Relaxed structures: P63mc AlN(10-10) on P63/mmc MgMoN2(10-10)

4 cells of AlN(10-10) on 2 of MgMoN2(10-10), with [1-21-3] along [1-210]; the film is strained by +2.9% and −3.8% in the plane and +0.5% along its normal. The learned potential PET-MAD placed the film on the substrate, for up to three pairs of terminations. DFT then relaxed up to 6 Å on each side of the interface, with the rest of the substrate held and the rest of the film rigid, and the same atoms of each slab alone.

The interface (56 Al, 36 Mg, 36 Mo and 128 N atoms), relaxed in r2SCAN+rVV10:
256
Lattice="5.8126 0 0 0 10.5045 0 0 0 56" pbc="T T F"
Mo 2.902 7.877 7.025
Mo 5.809 7.877 7.025
N 1.452 6.571 7.649
N 4.358 6.571 7.649
N 1.452 9.183 7.653
N 4.359 9.183 7.653
Mg 0 0.058 8.477
Mg 2.906 0.058 8.477
Mg 2.906 5.196 8.479
Mg 5.812 5.196 8.479
N 1.452 1.326 9.323
N 4.359 1.326 9.323
N 1.452 3.925 9.322
N 4.358 3.925 9.322
Mo 1.453 7.878 9.376
Mo 4.359 7.878 9.376
Mo 0.003 2.626 10.093
Mo 2.91 2.626 10.093
N 2.906 6.595 10.188
N 5.812 6.595 10.188
N 0 9.161 10.188
N 2.906 9.161 10.188
Mg 1.454 0.024 10.991
Mg 4.361 0.024 10.991
Mg 1.453 5.229 10.992
Mg 4.359 5.229 10.992
N 0.001 1.36 11.839
N 2.908 1.36 11.839
N 0.001 3.893 11.838
N 2.907 3.893 11.838
Mo 0.001 7.878 11.849
Mo 2.907 7.878 11.849
Mo 1.453 2.626 12.667
Mo 4.359 2.626 12.667
N 1.453 6.586 12.667
N 4.359 6.586 12.667
N 1.453 9.171 12.667
N 4.359 9.171 12.667
Mg 0 0 13.506
Mg 2.906 0 13.506
Mg 0 5.252 13.506
Mg 2.906 5.252 13.506
N 1.453 1.334 14.345
N 4.359 1.334 14.345
N 1.453 3.918 14.345
N 4.359 3.918 14.345
Mo 1.453 7.878 14.345
Mo 4.359 7.878 14.345
Mo 0 2.626 15.184
Mo 2.906 2.626 15.184
N 0 6.586 15.184
N 2.906 6.586 15.184
N 0 9.171 15.184
N 2.906 9.171 15.184
Mg 1.453 0 16.023
Mg 4.359 0 16.023
Mg 1.453 5.252 16.023
Mg 4.359 5.252 16.023
N 0 1.334 16.862
N 2.906 1.334 16.862
N 0 3.918 16.862
N 2.906 3.918 16.862
Mo 0 7.878 16.862
Mo 2.906 7.878 16.862
Mo 1.453 2.626 17.701
Mo 4.359 2.626 17.701
N 1.453 6.586 17.701
N 4.359 6.586 17.701
N 1.453 9.171 17.701
N 4.359 9.171 17.701
Mg 0 0 18.54
Mg 2.906 0 18.54
Mg 0 5.252 18.54
Mg 2.906 5.252 18.54
N 1.453 1.334 19.379
N 4.359 1.334 19.379
N 1.453 3.918 19.379
N 4.359 3.918 19.379
Mo 1.453 7.878 19.379
Mo 4.359 7.878 19.379
Mo 0 2.626 20.218
Mo 2.906 2.626 20.218
N 0 6.586 20.218
N 2.906 6.586 20.218
N 0 9.171 20.218
N 2.906 9.171 20.218
Mg 1.453 0 21.056
Mg 4.359 0 21.056
Mg 1.453 5.252 21.056
Mg 4.359 5.252 21.056
N 0 1.334 21.895
N 2.906 1.334 21.895
N 0 3.918 21.895
N 2.906 3.918 21.895
Mo 0 7.878 21.895
Mo 2.906 7.878 21.895
Mo 1.453 2.626 22.734
Mo 4.359 2.626 22.734
N 1.453 6.586 22.734
N 4.359 6.586 22.734
N 1.453 9.171 22.734
N 4.359 9.171 22.734
Mg 0 0 23.573
Mg 2.906 0 23.573
Mg 0 5.252 23.573
Mg 2.906 5.252 23.573
N 1.454 1.335 24.399
N 4.36 1.334 24.398
N 1.453 3.914 24.399
N 4.359 3.914 24.399
Mo 1.453 7.876 24.426
Mo 4.359 7.876 24.426
Mo 2.908 2.624 25.224
Mo 5.811 2.623 25.229
N 0 6.604 25.265
N 2.904 6.604 25.264
N 0.003 9.144 25.266
N 2.907 9.146 25.268
Mg 1.452 5.265 26.094
Mg 4.35 5.26 26.088
Mg 1.451 10.481 26.106
Mg 4.373 10.486 26.099
N 0.009 1.335 26.896
N 2.911 1.34 26.883
N 2.9 3.902 26.898
N 5.809 3.901 26.888
Mo 2.909 7.87 27.004
Mo 5.81 7.87 27.002
Mo 1.457 2.624 27.69
Mo 4.359 2.619 27.719
N 4.345 6.56 27.747
N 1.446 6.558 27.769
N 1.465 9.173 27.773
N 4.371 9.178 27.757
Mg 2.891 5.297 28.633
Mg 5.776 5.28 28.564
Mg 2.939 10.477 28.57
Mg 0.023 10.406 28.685
N 1.521 1.325 29.334
N 4.412 1.353 29.405
N 1.343 3.907 29.416
N 4.355 3.871 29.377
Mo 0.05 2.571 30.13
Mo 2.886 2.7 30.184
N 1.244 1.818 31.992
N 4.241 6.924 32.022
N 5.705 9.595 32.009
Al 2.9 0.847 32.107
N 2.834 4.207 32.056
Al 1.378 8.66 32.224
Al 4.403 3.272 32.268
Al 5.727 6.002 32.268
Al 2.973 5.898 32.82
Al 4.407 8.579 32.798
Al 0.037 0.685 32.903
N 1.351 6.944 32.899
N 2.784 9.624 32.862
Al 1.511 3.365 32.993
N 5.71 4.349 33.042
N 4.232 1.635 33.135
N 0.624 0.389 34.716
N 3.466 5.636 34.707
Al 0.756 7.279 34.748
N 4.94 8.272 34.685
Al 2.244 9.909 34.734
Al 3.654 2.006 34.839
N 2.039 3.01 34.775
Al 5.09 4.657 34.805
Al 3.676 7.266 35.626
N 2.044 8.274 35.643
Al 5.148 9.883 35.635
N 3.508 0.362 35.699
Al 0.76 2.006 35.663
N 4.951 3.019 35.697
Al 2.211 4.649 35.663
N 0.582 5.658 35.673
Al 2.941 0.7 37.449
N 1.312 1.697 37.439
Al 4.394 3.326 37.449
N 2.765 4.323 37.439
Al 0.034 5.952 37.449
N 4.218 6.949 37.439
Al 1.487 8.579 37.449
N 5.672 9.575 37.439
Al 0.034 0.7 38.363
N 4.218 1.698 38.373
Al 1.487 3.326 38.363
N 5.671 4.324 38.373
Al 2.94 5.952 38.363
N 1.311 6.95 38.373
Al 4.393 8.579 38.363
N 2.765 9.576 38.373
N 0.586 0.384 40.138
Al 3.667 2.013 40.148
N 2.039 3.01 40.138
Al 5.12 4.639 40.148
N 3.492 5.636 40.138
Al 0.761 7.266 40.148
N 4.945 8.262 40.138
Al 2.214 9.892 40.148
N 3.491 0.385 41.071
Al 0.76 2.013 41.061
N 4.944 3.011 41.071
Al 2.213 4.639 41.061
N 0.585 5.637 41.071
Al 3.667 7.265 41.061
N 2.038 8.263 41.071
Al 5.12 9.892 41.061
Al 2.941 0.7 42.846
N 1.312 1.697 42.836
Al 4.394 3.326 42.846
N 2.765 4.323 42.836
Al 0.034 5.952 42.846
N 4.218 6.949 42.836
Al 1.487 8.579 42.846
N 5.672 9.575 42.836
Al 0.034 0.7 43.76
N 4.218 1.698 43.77
Al 1.487 3.326 43.76
N 5.671 4.324 43.77
Al 2.94 5.952 43.76
N 1.311 6.95 43.77
Al 4.393 8.579 43.76
N 2.765 9.576 43.77
N 0.591 0.381 45.538
N 2.044 3.007 45.538
N 3.497 5.633 45.538
N 4.95 8.26 45.538
Al 3.676 2.007 45.551
Al 5.129 4.633 45.551
Al 0.769 7.259 45.551
Al 2.223 9.885 45.551
Al 0.746 2.021 46.416
Al 2.199 4.647 46.416
Al 3.652 7.273 46.416
Al 5.105 9.899 46.416
N 3.491 0.384 46.46
N 4.944 3.01 46.46
N 0.585 5.636 46.46
N 2.038 8.263 46.46
Al 2.967 0.682 48.321
N 1.341 1.687 48.251
Al 4.42 3.308 48.321
N 2.794 4.313 48.251
Al 0.061 5.935 48.321
N 4.247 6.939 48.251
Al 1.514 8.561 48.321
N 5.701 9.565 48.251
Al 5.731 0.768 48.907
Al 1.371 3.394 48.907
Al 2.824 6.02 48.907
Al 4.277 8.646 48.907
N 4.247 1.682 49.111
N 5.7 4.308 49.111
N 1.341 6.934 49.111
N 2.794 9.56 49.111

The strained slab of P63mc AlN(10-10) alone (56 Al and 56 N atoms), relaxed in r2SCAN+rVV10:
112
Lattice="5.8126 0 0 0 10.5045 0 0 0 30.24" pbc="T T F"
N 1.364 1.593 6.595
N 2.817 4.219 6.595
N 4.27 6.845 6.595
N 5.723 9.472 6.595
Al 2.846 0.679 6.81
Al 4.299 3.305 6.81
Al 5.753 5.932 6.81
Al 1.393 8.558 6.81
Al 0.086 0.591 7.389
Al 1.539 3.217 7.389
Al 2.992 5.843 7.389
Al 4.445 8.469 7.389
N 4.272 1.598 7.471
N 5.725 4.224 7.471
N 1.366 6.85 7.471
N 2.819 9.476 7.471
N 0.61 0.294 9.253
Al 3.681 1.93 9.297
N 2.064 2.92 9.253
Al 5.134 4.556 9.297
N 3.517 5.546 9.253
Al 0.774 7.182 9.297
N 4.97 8.172 9.253
Al 2.228 9.808 9.297
N 3.521 0.293 10.186
Al 0.796 1.916 10.164
N 4.974 2.92 10.186
Al 2.249 4.542 10.164
N 0.615 5.546 10.186
Al 3.702 7.168 10.164
N 2.068 8.172 10.186
Al 5.155 9.794 10.164
Al 2.965 0.611 11.964
N 1.336 1.608 11.954
Al 4.418 3.237 11.964
N 2.789 4.234 11.954
Al 0.058 5.863 11.964
N 4.243 6.86 11.954
Al 1.512 8.489 11.964
N 5.696 9.486 11.954
Al 0.058 0.611 12.878
N 4.242 1.609 12.888
Al 1.511 3.237 12.878
N 5.695 4.235 12.888
Al 2.964 5.863 12.878
N 1.335 6.861 12.888
Al 4.417 8.489 12.878
N 2.789 9.487 12.888
N 0.61 0.295 14.653
Al 3.691 1.924 14.663
N 2.063 2.921 14.653
Al 5.144 4.55 14.663
N 3.516 5.547 14.653
Al 0.785 7.176 14.663
N 4.969 8.173 14.653
Al 2.238 9.802 14.663
N 3.515 0.296 15.586
Al 0.785 1.924 15.576
N 4.968 2.922 15.586
Al 2.238 4.55 15.576
N 0.609 5.548 15.586
Al 3.691 7.176 15.576
N 2.062 8.174 15.586
Al 5.144 9.802 15.576
Al 2.965 0.611 17.361
N 1.336 1.608 17.351
Al 4.418 3.237 17.361
N 2.789 4.234 17.351
Al 0.058 5.863 17.361
N 4.243 6.86 17.351
Al 1.512 8.489 17.361
N 5.696 9.486 17.351
Al 0.058 0.611 18.275
N 4.242 1.609 18.285
Al 1.511 3.237 18.275
N 5.695 4.235 18.285
Al 2.964 5.863 18.275
N 1.335 6.861 18.285
Al 4.417 8.489 18.275
N 2.789 9.487 18.285
N 0.615 0.292 20.053
Al 3.7 1.918 20.066
N 2.068 2.918 20.053
Al 5.153 4.544 20.066
N 3.521 5.544 20.053
Al 0.793 7.17 20.066
N 4.974 8.17 20.053
Al 2.247 9.796 20.066
Al 0.77 1.932 20.931
Al 2.223 4.558 20.931
Al 3.676 7.184 20.931
Al 5.129 9.81 20.931
N 3.515 0.295 20.975
N 4.968 2.921 20.975
N 0.609 5.547 20.975
N 2.062 8.173 20.975
Al 2.991 0.593 22.836
N 1.365 1.598 22.766
Al 4.445 3.219 22.836
N 2.818 4.224 22.766
Al 0.085 5.846 22.836
N 4.272 6.85 22.766
Al 1.538 8.472 22.836
N 5.725 9.476 22.766
Al 5.755 0.678 23.422
Al 1.395 3.304 23.422
Al 2.848 5.931 23.422
Al 4.302 8.557 23.422
N 4.271 1.593 23.626
N 5.724 4.219 23.626
N 1.365 6.845 23.626
N 2.818 9.471 23.626
